Relaxed crystal structures

YNi5Si2 (Immm), relaxed in r2SCAN:
{"group": "Immm", "cell": {"a": 3.566, "b": 6.515, "c": 9.015}, "sites": [["Y", "2a", 0, 0, 0], ["Ni", "2d", 0.5, 0, 0.5], ["Ni", "8l", 0, 0.1878, 0.3512], ["Si", "4j", 0.5, 0, 0.2549]]}

Y5Ni8Cu4 (Imm2), relaxed in r2SCAN:
{"group": "Imm2", "cell": {"a": 5.12, "b": 14.908, "c": 7.07}, "sites": [["Y", "4d", 0, 0.1321, 0.238], ["Y", "4d", 0, 0.3266, 0.0392], ["Y", "2b", 0, 0.5, 0.3246], ["Cu", "4d", 0, 0.0856, 0.6714], ["Ni", "4d", 0, 0.2521, 0.6592], ["Cu", "4d", 0, 0.4183, 0.6718], ["Ni", "4c", 0.2656, 0, 0.4391], ["Ni", "8e", 0.2388, 0.3262, 0.4027]]}

Y5Ni8Rh4 (I-4m2), relaxed in PBEsol:
{"group": "I-4m2", "cell": {"a": 5.048, "c": 21.346}, "sites": [["Y", "4f", 0, 0.5, 0.0667], ["Y", "4e", 0, 0, 0.3348], ["Y", "2d", 0, 0.5, 0.75], ["Ni", "8i", 0.2408, 0, 0.4569], ["Rh", "8i", 0.2466, 0, 0.1242], ["Ni", "8i", 0.2541, 0, 0.7908]]}

Y5Ni10Cu2 (Imm2), relaxed in r2SCAN:
{"group": "Imm2", "cell": {"a": 5.011, "b": 14.883, "c": 7.116}, "sites": [["Y", "4d", 0, 0.1393, 0.238], ["Y", "4d", 0, 0.3293, 0.0292], ["Y", "2b", 0, 0.5, 0.3098], ["Ni", "4d", 0, 0.0857, 0.6521], ["Ni", "4d", 0, 0.2513, 0.6462], ["Cu", "4d", 0, 0.4183, 0.6568], ["Ni", "4c", 0.2607, 0, 0.4231], ["Ni", "8e", 0.2448, 0.3273, 0.39]]}

Y5Ni10Cu2 (Imm2), no spin, relaxed in r2SCAN:
{"group": "Imm2", "cell": {"a": 5.045, "b": 14.92, "c": 7.057}, "sites": [["Y", "4d", 0, 0.128, 0.226], ["Y", "4d", 0, 0.3314, 0.0314], ["Y", "2b", 0, 0.5, 0.3325], ["Ni", "4d", 0, 0.0832, 0.6654], ["Cu", "4d", 0, 0.2507, 0.6478], ["Ni", "4d", 0, 0.4179, 0.6716], ["Ni", "4c", 0.2636, 0, 0.4346], ["Ni", "8e", 0.2423, 0.3273, 0.3933]]}

Y5Ni10Cu2 (Imm2), relaxed in r2SCAN:
{"group": "Imm2", "cell": {"a": 5.081, "b": 14.904, "c": 7.023}, "sites": [["Y", "4d", 0, 0.1294, 0.2233], ["Y", "4d", 0, 0.3287, 0.0278], ["Y", "2b", 0, 0.5, 0.3347], ["Cu", "4d", 0, 0.0848, 0.6649], ["Ni", "4d", 0, 0.2514, 0.6491], ["Ni", "4d", 0, 0.4168, 0.6714], ["Ni", "4c", 0.2667, 0, 0.4328], ["Ni", "8e", 0.2379, 0.3255, 0.3931]]}

Y5Ni10Cu2 (Imm2), relaxed in PBEsol:
{"group": "Imm2", "cell": {"a": 5.044, "b": 14.783, "c": 6.978}, "sites": [["Y", "4d", 0, 0.1313, 0.2233], ["Y", "4d", 0, 0.3292, 0.0249], ["Y", "2b", 0, 0.5, 0.3307], ["Cu", "4d", 0, 0.0844, 0.6623], ["Ni", "4d", 0, 0.2508, 0.6455], ["Ni", "4d", 0, 0.4165, 0.6671], ["Ni", "4c", 0.2657, 0, 0.428], ["Ni", "8e", 0.2389, 0.3257, 0.3907]]}

Ca2Y3Ni10Al2 (Imm2), relaxed in r2SCAN:
{"group": "Imm2", "cell": {"a": 5.195, "b": 14.875, "c": 7.12}, "sites": [["Ca", "4d", 0, 0.1224, 0.226], ["Y", "4d", 0, 0.3369, 0.0412], ["Y", "2b", 0, 0.5, 0.3533], ["Ni", "4d", 0, 0.0822, 0.6828], ["Al", "4d", 0, 0.2515, 0.6526], ["Ni", "4d", 0, 0.4187, 0.6916], ["Ni", "4c", 0.267, 0, 0.4576], ["Ni", "8e", 0.2379, 0.3223, 0.3959]]}

La2Y3Ni10Rh2 (Imm2), relaxed in PBEsol:
{"group": "Imm2", "cell": {"a": 4.997, "b": 15.165, "c": 7.149}, "sites": [["La", "4d", 0, 0.1316, 0.228], ["Y", "4d", 0, 0.3308, 0.0327], ["Y", "2b", 0, 0.5, 0.3271], ["Ni", "4d", 0, 0.0803, 0.6671], ["Rh", "4d", 0, 0.2493, 0.6469], ["Ni", "4d", 0, 0.4199, 0.6711], ["Ni", "4c", 0.2641, 0, 0.4387], ["Ni", "8e", 0.2424, 0.3323, 0.3924]]}

Y5Ni10Ir2 (Imm2), relaxed in r2SCAN:
{"group": "Imm2", "cell": {"a": 5.002, "b": 15.097, "c": 7.178}, "sites": [["Y", "4d", 0, 0.1366, 0.232], ["Y", "4d", 0, 0.3338, 0.0284], ["Y", "2b", 0, 0.5, 0.3322], ["Ni", "4d", 0, 0.0823, 0.654], ["Ir", "4d", 0, 0.2511, 0.6454], ["Ni", "4d", 0, 0.42, 0.6701], ["Ni", "4c", 0.2596, 0, 0.4261], ["Ni", "8e", 0.2453, 0.3297, 0.3915]]}

Ca2Y3Ni10Ir2 (Imm2), relaxed in r2SCAN:
{"group": "Imm2", "cell": {"a": 5.034, "b": 15.073, "c": 7.138}, "sites": [["Ca", "4d", 0, 0.1341, 0.226], ["Y", "4d", 0, 0.3316, 0.0199], ["Y", "2b", 0, 0.5, 0.3253], ["Ni", "4d", 0, 0.0817, 0.6539], ["Ir", "4d", 0, 0.2511, 0.6379], ["Ni", "4d", 0, 0.4198, 0.6658], ["Ni", "4c", 0.2641, 0, 0.4296], ["Ni", "8e", 0.2426, 0.3299, 0.3836]]}
